Relaxed structures: Pnma TaVO5(010) on R3m InSe(0001)

1 cell of TaVO5(010) on 6 of InSe(0001), with [001] along [10-10]; the film is strained by +1.5% and +0.2% in the plane and −0.6% along its normal. The learned potential PET-MAD placed the film on the substrate, for up to three pairs of terminations. DFT then relaxed up to 6 Å on each side of the interface, with the rest of the substrate held and the rest of the film rigid, and the same atoms of each slab alone.

The strained slab of Pnma TaVO5(010) alone (70 O, 14 Ta and 14 V atoms), relaxed in r2SCAN+rVV10:
98
Lattice="0 6.9663 0 -12.066 0 0 0 0 33.6" pbc="T T F"
O -3.868 6.924 7.096
O -0.515 2.104 7.367
O -5.885 3.779 7.448
O -11.163 6.752 8.012
O -8.275 5.027 8.234
V -0.336 1.078 8.543
V -6.516 4.509 8.686
Ta -3.805 6.841 8.806
Ta -9.843 5.772 8.9
O -1.87 0.458 9.016
O -5.562 5.883 9.069
O -4.583 1.375 9.737
O -3.092 5.213 9.79
O -11.74 1.974 9.932
O -10.7 4.497 9.866
O -9.204 0.073 10.073
O -6.36 3.425 10.079
Ta -5.358 2.194 11.233
Ta -11.398 3.301 11.297
O -1.045 4.151 11.291
V -2.736 4.607 11.316
O -7.042 1.107 11.437
V -8.721 0.985 11.504
O -9.521 2.463 11.475
O -3.731 3.247 11.546
O -4.648 0.95 12.601
O -10.674 4.591 12.584
O -3.081 5.68 12.564
O -0.022 2.077 12.672
O -6.191 3.355 12.723
O -9.234 0.068 12.799
O -2.225 0.826 14.033
V -0.523 1.186 14.036
V -6.565 4.309 14.038
O -8.256 4.718 14.026
Ta -10.011 5.595 14.033
O -5.571 5.705 14.036
O -11.713 6.699 14.035
Ta -3.964 6.889 14.032
O -4.714 1.031 15.39
O -0.104 2.071 15.423
O -6.233 3.416 15.43
O -10.732 4.495 15.408
O -3.191 5.606 15.419
O -9.3 6.919 15.399
V -8.883 0.841 16.786
O -7.181 1.204 16.79
Ta -5.444 2.104 16.786
O -9.765 2.29 16.785
O -3.839 3.293 16.783
Ta -11.461 3.401 16.786
O -1.151 4.274 16.781
V -2.841 4.686 16.793
O -4.692 1.001 18.145
O -0.102 2.075 18.158
O -6.211 3.393 18.169
O -10.739 4.5 18.162
O -3.174 5.579 18.188
O -9.303 6.92 18.17
O -2.225 0.826 19.539
V -0.523 1.186 19.542
V -6.565 4.309 19.543
O -8.256 4.718 19.532
Ta -10.011 5.595 19.539
O -5.571 5.705 19.541
O -11.713 6.699 19.541
Ta -3.964 6.889 19.538
O -4.714 1.031 20.896
O -0.104 2.071 20.929
O -6.233 3.416 20.936
O -10.732 4.495 20.914
O -3.191 5.606 20.925
O -9.3 6.919 20.905
V -8.748 0.966 22.117
O -7.073 1.086 22.111
O -9.566 2.425 22.103
O -3.734 3.21 22.077
V -2.784 4.606 22.232
Ta -5.401 2.196 22.334
Ta -11.455 3.301 22.263
O -1.077 4.196 22.287
O -9.139 0.145 23.638
O -6.385 3.394 23.552
O -10.681 4.545 23.631
O -11.777 1.997 23.666
O -3.154 5.259 23.725
O -4.653 1.326 23.825
O -1.91 0.445 24.582
O -5.585 5.835 24.625
Ta -9.852 5.775 24.673
Ta -3.848 6.844 24.807
V -0.37 1.064 25.031
V -6.561 4.461 24.953
O -8.341 4.987 25.404
O -11.188 6.718 25.568
O -0.536 2.05 26.239
O -5.978 3.711 26.201
O -3.882 0.004 26.522
